Relaxed structures from a DFT study of P on As's site in GaAlAs2 (P-4m2)

They can include metastable forms and reference structures, such as a clean host or a free molecule. Learned potentials proposed many of the starting structures, and made any amorphous part.

A periodic cell (Al12As23Ga12P), relaxed in r2SCAN:
48
Lattice="-4.0142 -8.0284 -5.6691 4.0142 -8.0284 5.6691 -8.0284 4.0142 5.6691" pbc="T T T"
Al -5.961 -6.019 -2.875
Al -2.059 -6.025 -2.877
Al -2.004 -10.043 -2.831
As -1.992 -12.049 -1.413
As -6.01 -8.017 -1.442
As -2.016 -8.022 -1.442
As -6.012 -4.023 -1.441
As -2.014 -4.026 -1.44
Ga 0.004 -16.012 0.033
Ga 0.004 -12.088 0.04
Ga -8.022 -8.022 -0.014
Ga -4.012 -8.036 -0.001
Ga -8.02 -4.02 -0.009
Ga -4.015 -4.014 -0.003
P 0.003 -14.053 1.418
As -4.007 -10.04 1.422
As 0.01 -10.044 1.422
As -8.028 -6.023 1.418
As -4.019 -6.027 1.42
As 0.001 -6.025 1.417
As -8.044 -2.012 1.416
As -4.019 -2.008 1.422
As 0.001 -2 1.418
Al -6.015 -10.034 2.834
Al -1.997 -10.034 2.835
Al -6.026 -6.028 2.84
Al -2.008 -6.022 2.83
Al -6.032 -2.009 2.831
Al -2.006 -2.006 2.835
As -2.003 -8.027 4.243
As -6.019 -4.016 4.24
As -2.007 -4.016 4.239
As -6.021 0.001 4.236
As -6.028 -12.033 4.254
As -6.031 -8.037 4.257
As 2.018 -8.016 4.255
Ga -4.013 -8.029 5.667
Ga 0.001 -8.024 5.673
Ga -8.032 -4.018 5.655
Ga -4.011 -4.017 5.67
Ga 0.002 -4.014 5.663
Ga -8.031 -0.001 5.659
As -4.005 -6.023 7.093
As 0.019 -6.015 7.095
As -4.006 -2.002 7.082
Al -6.011 -6.015 8.513
Al -1.996 -6.013 8.51
Al -6.015 -2.003 8.5

A periodic cell (Al12As23Ga12P, charge +2), relaxed in r2SCAN:
48
Lattice="-4.0142 -8.0284 -5.6691 4.0142 -8.0284 5.6691 -8.0284 4.0142 5.6691" pbc="T T T"
P -4.024 -6.671 -4.046
Al -1.973 -9.902 -2.773
Al -6.015 -6.13 -2.82
As -2.066 -12.024 -1.47
As -5.987 -4.062 -1.464
As -2.096 -4.048 -1.496
As -6.1 -8.014 -1.294
As -1.965 -7.996 -1.286
Ga -4.025 -12.031 0.017
Ga -4.032 -8.013 0.038
Ga -7.984 -4.039 -0.02
Ga -4.044 -4.038 0.022
Ga -8.075 -8.02 0.103
As -3.989 -10.027 1.409
As -8.035 -2.032 1.398
As -4.025 -2.008 1.412
As 0.01 -10.062 1.462
As -8.054 -5.992 1.453
As -4.034 -6.02 1.455
As -0.017 -5.995 1.461
As -0.02 -1.376 1.62
Al -2.019 -10.053 2.848
Al -5.998 -10.027 2.776
Al -6.044 -6.002 2.848
Al -10.037 -2.138 2.807
Al -6.035 -2.024 2.822
Al -2.041 -6.008 2.856
Al -2.08 -1.908 2.896
As -5.921 -12.044 4.141
As 1.92 -8.037 4.149
As -5.983 -8.056 4.234
As -2.005 -8.036 4.232
As -1.977 -3.98 4.22
As -5.995 0.019 4.236
As -6.014 -4.006 4.26
Ga -8.066 -0.292 5.4
Ga -8.04 -7.791 5.451
Ga -3.989 -3.998 5.637
Ga -3.986 -8.042 5.676
Ga -0.02 -8.039 5.671
Ga -7.978 -4.012 5.705
As -3.975 -6.019 7.046
As 0.048 -6.037 7.058
As -4.017 -2.03 7.099
Al -5.966 -6.044 8.448
Al -1.97 -6.034 8.435
Al -6.01 -1.99 8.472
Ga -4.002 -3.961 10.956

A periodic cell (Al24As47Ga24P), relaxed in r2SCAN:
96
Lattice="8.0284 0 -11.3381 4.0142 12.0426 -5.6691 8.0284 4.0142 11.3381" pbc="T T T"
Al 10.034 10.037 -14.169
As 10.035 8.027 -12.76
As 10.044 12.055 -12.773
As 14.04 12.055 -12.771
Ga 8.032 0.05 -11.296
Ga 8.03 3.966 -11.296
Ga 8.027 8.02 -11.336
Ga 12.043 8.029 -11.338
Ga 8.035 12.041 -11.345
Ga 12.041 12.042 -11.339
P 8.032 2.008 -9.918
As 8.033 6.008 -9.912
As 12.047 6.02 -9.916
As 8.027 10.034 -9.914
As 12.043 10.035 -9.915
As 16.062 14.052 -9.914
Al 6.079 2.008 -8.543
Al 9.982 2.007 -8.541
Al 6.024 6.022 -8.502
Al 10.04 6.021 -8.501
Al 6.018 10.046 -8.497
Al 10.036 10.037 -8.503
Al 14.051 10.038 -8.503
As 6.03 4.005 -7.105
As 10.024 4.004 -7.103
As 6.021 8.032 -7.093
As 10.034 8.03 -7.09
As 14.051 8.03 -7.091
As 10.035 12.043 -7.088
As 14.05 12.045 -7.089
As 6.012 12.055 -7.079
Ga 4.02 4.016 -5.678
Ga 8.026 4.013 -5.67
Ga 12.033 4.009 -5.676
Ga 4.013 8.039 -5.668
Ga 8.027 8.03 -5.668
Ga 12.042 8.025 -5.669
Ga 8.025 12.043 -5.668
Ga 12.044 12.04 -5.664
Ga 16.055 12.041 -5.665
As 4.016 2.007 -4.252
As 8.03 2.006 -4.245
As 4.014 6.023 -4.248
As 8.028 6.021 -4.246
As 12.042 6.017 -4.249
As 4.013 10.05 -4.242
As 8.031 10.035 -4.244
As 12.048 10.029 -4.241
As 16.059 10.033 -4.243
As 12.037 14.049 -4.245
As 16.054 14.05 -4.246
Al 2.011 2.009 -2.836
Al 6.022 2.007 -2.834
Al 10.039 2.009 -2.834
Al 2.007 6.014 -2.827
Al 6.02 6.021 -2.835
Al 10.036 6.021 -2.834
Al 14.05 6.021 -2.834
Al 6.022 10.038 -2.833
Al 10.038 10.036 -2.831
Al 14.056 10.028 -2.824
Al 14.047 14.049 -2.832
As 1.997 4.005 -1.407
As 6.02 4.015 -1.421
As 10.037 4.015 -1.419
As 14.063 4.025 -1.406
As 6.021 8.03 -1.423
As 10.039 8.028 -1.42
As 14.062 8.019 -1.408
As 10.032 12.047 -1.421
As 14.049 12.04 -1.42
Ga 4.012 4.01 0
Ga 8.027 4.015 0.002
Ga 12.046 4.019 0.002
Ga 8.029 8.027 -0.001
Ga 12.046 8.027 0.002
Ga 8.02 12.048 -0.006
Ga 12.039 12.041 0.002
As 3.995 2.006 1.423
As 8.037 6.022 1.424
As 12.062 6.023 1.427
As 8.027 10.038 1.419
As 12.042 10.036 1.425
As 12.043 14.051 1.423
Al 6.01 2.009 2.833
Al 6.026 6.022 2.835
Al 10.048 6.023 2.836
Al 10.034 10.041 2.835
Al 10.043 14.06 2.843
As 6.017 4.014 4.247
As 10.038 4.016 4.248
As 10.037 8.032 4.246
As 10.034 12.049 4.249
Ga 8.027 4.015 5.667
Ga 8.029 8.028 5.67
As 8.03 6.02 7.09

A periodic cell (Al12As23Ga12P), relaxed in HSE06:
48
Lattice="-4.0142 -8.0284 -5.6691 4.0142 -8.0284 5.6691 -8.0284 4.0142 5.6691" pbc="T T T"
Al -5.961 -6.019 -2.875
Al -2.059 -6.025 -2.877
Al -2.004 -10.043 -2.831
As -1.992 -12.049 -1.413
As -6.01 -8.017 -1.442
As -2.016 -8.022 -1.442
As -6.012 -4.023 -1.441
As -2.014 -4.026 -1.44
Ga 0.004 -16.012 0.033
Ga 0.004 -12.088 0.04
Ga -8.022 -8.022 -0.014
Ga -4.012 -8.036 -0.001
Ga -8.02 -4.02 -0.009
Ga -4.015 -4.014 -0.003
P 0.003 -14.053 1.418
As -4.007 -10.04 1.422
As 0.01 -10.044 1.422
As -8.028 -6.023 1.418
As -4.019 -6.027 1.42
As 0.001 -6.025 1.417
As -8.044 -2.012 1.416
As -4.019 -2.008 1.422
As 0.001 -2 1.418
Al -6.015 -10.034 2.834
Al -1.997 -10.034 2.835
Al -6.026 -6.028 2.84
Al -2.008 -6.022 2.83
Al -6.032 -2.009 2.831
Al -2.006 -2.006 2.835
As -2.003 -8.027 4.243
As -6.019 -4.016 4.24
As -2.007 -4.016 4.239
As -6.021 0.001 4.236
As -6.028 -12.033 4.254
As -6.031 -8.037 4.257
As 2.018 -8.016 4.255
Ga -4.013 -8.029 5.667
Ga 0.001 -8.024 5.673
Ga -8.032 -4.018 5.655
Ga -4.011 -4.017 5.67
Ga 0.002 -4.014 5.663
Ga -8.031 -0.001 5.659
As -4.005 -6.023 7.093
As 0.019 -6.015 7.095
As -4.006 -2.002 7.082
Al -6.011 -6.015 8.513
Al -1.996 -6.013 8.51
Al -6.015 -2.003 8.5

A periodic cell (Al12As23Ga12P, charge +2), relaxed in HSE06:
48
Lattice="-4.0142 -8.0284 -5.6691 4.0142 -8.0284 5.6691 -8.0284 4.0142 5.6691" pbc="T T T"
P -4.035 -6.863 -3.952
Al -1.974 -9.885 -2.763
Al -6.029 -6.158 -2.794
As -2.076 -12.009 -1.481
As -5.98 -4.072 -1.474
As -2.107 -4.067 -1.531
As -6.126 -8.025 -1.259
As -1.938 -8 -1.259
Ga -4.026 -12.028 0.031
Ga -4.03 -8.015 0.033
Ga -7.981 -4.036 -0.028
Ga -4.034 -4.032 0.014
Ga -8.102 -8.024 0.127
As -3.991 -10.023 1.415
As -4.026 -6.014 1.435
As -8.041 -2.034 1.391
As -4.013 -2.014 1.411
As 0.016 -10.034 1.466
As -8.06 -5.985 1.453
As -0.012 -5.98 1.472
As -0.023 -1.275 1.689
Al -2.022 -10.059 2.849
Al -6.007 -10.03 2.774
Al -6.03 -5.993 2.825
Al -10.04 -2.172 2.81
Al -6.028 -2.027 2.807
Al -2.046 -6.011 2.855
Al -2.086 -1.905 2.922
As -5.922 -12.042 4.138
As 1.91 -8.041 4.148
As -5.975 -8.042 4.212
As -2.004 -8.04 4.231
As -1.968 -3.985 4.218
As -5.991 0.015 4.218
As -6.011 -4.005 4.25
Ga -8.072 -0.372 5.333
Ga -8.037 -7.635 5.357
Ga -3.985 -4.001 5.625
Ga -3.989 -8.041 5.675
Ga -0.022 -8.042 5.677
Ga -7.954 -3.989 5.733
As -3.974 -6.016 7.036
As 0.051 -6.038 7.063
As -4.022 -2.042 7.1
Al -5.953 -6.045 8.445
Al -1.975 -6.027 8.432
Al -6.002 -1.992 8.48
Ga -4.009 -3.941 10.951

A periodic cell (Al12As23Ga12P), relaxed in DD-RSH-CAM:
48
Lattice="-4.0142 -8.0284 -5.6691 4.0142 -8.0284 5.6691 -8.0284 4.0142 5.6691" pbc="T T T"
Ga -4.01 -7.986 -5.632
Al -5.959 -6.019 -2.876
Al -2.06 -6.026 -2.877
As -6.013 -8.018 -1.45
As -1.995 -12.05 -1.421
As -2.013 -8.023 -1.449
As -6.009 -4.024 -1.448
As -2.017 -4.027 -1.448
Ga 0.003 -12.085 0.037
Ga -8.021 -8.024 -0.01
Ga -4.013 -8.032 -0.004
Ga -8.021 -4.017 -0.012
Ga -4.014 -4.016 0.001
P 0.003 -14.05 1.422
As -4.007 -10.037 1.426
As 0.01 -10.046 1.432
As -8.028 -6.02 1.422
As -4.019 -6.029 1.43
As 0.001 -6.022 1.421
As -8.044 -2.014 1.426
As -4.018 -2.005 1.426
As 0.001 -2.002 1.428
Al -6.013 -10.034 2.834
Al -1.999 -10.035 2.835
Al -10.031 -6.029 2.838
Al -6.028 -6.029 2.84
Al -2.006 -6.022 2.83
Al -6.03 -2.009 2.831
Al -2.007 -2.007 2.834
As -6.03 -12.033 4.246
As -6.028 -8.038 4.25
As -2.006 -8.027 4.235
As 2.021 -8.017 4.248
As -6.021 -4.016 4.232
As -2.004 -4.017 4.233
As -6.018 0.001 4.23
Ga -4.012 -8.031 5.671
Ga 0 -8.021 5.671
Ga -8.032 -4.02 5.659
Ga -4.012 -4.013 5.668
Ga 0.003 -4.017 5.667
Ga -8.031 0.002 5.657
As -4.004 -6.02 7.097
As 0.019 -6.017 7.106
As -4.005 -2.004 7.092
Al -6.009 -6.015 8.513
Al -1.998 -6.013 8.509
Al -6.017 -2.004 8.499

A periodic cell (Al12As23Ga12P, charge +2), relaxed in DD-RSH-CAM:
48
Lattice="-4.0142 -8.0284 -5.6691 4.0142 -8.0284 5.6691 -8.0284 4.0142 5.6691" pbc="T T T"
P -4.033 -6.832 -3.97
Al -1.977 -9.888 -2.766
Al -6.024 -6.157 -2.801
As -2.076 -12.012 -1.488
As -5.98 -4.073 -1.48
As -2.109 -4.064 -1.532
As -6.124 -8.027 -1.271
As -1.942 -7.999 -1.268
Ga -4.025 -12.03 0.027
Ga -4.031 -8.012 0.031
Ga -7.979 -4.037 -0.023
Ga -4.038 -4.032 0.018
Ga -8.099 -8.023 0.128
As -3.99 -10.022 1.415
As -4.027 -6.015 1.447
As -8.039 -2.034 1.403
As -4.017 -2.011 1.418
As 0.014 -10.041 1.472
As -8.059 -5.985 1.463
As -0.014 -5.972 1.474
As -0.025 -1.298 1.674
Al -2.023 -10.061 2.848
Al -6.001 -10.029 2.772
Al -6.032 -5.996 2.833
Al -10.041 -2.168 2.809
Al -6.03 -2.024 2.815
Al -2.045 -6.011 2.856
Al -2.084 -1.908 2.916
As -5.916 -12.042 4.13
As 1.91 -8.043 4.139
As -5.972 -8.048 4.212
As -2.004 -8.042 4.224
As -6.014 -4.005 4.248
As -1.97 -3.985 4.212
As -5.991 0.019 4.219
Ga -8.039 -7.667 5.374
Ga -8.075 -0.329 5.355
Ga -3.986 -4.001 5.627
Ga -3.986 -8.044 5.678
Ga -0.021 -8.042 5.675
Ga -7.958 -3.989 5.733
As -3.972 -6.017 7.044
As 0.053 -6.039 7.067
As -4.021 -2.043 7.108
Al -5.955 -6.047 8.444
Al -1.97 -6.03 8.432
Al -6.007 -1.992 8.478
Ga -4.005 -3.94 10.94
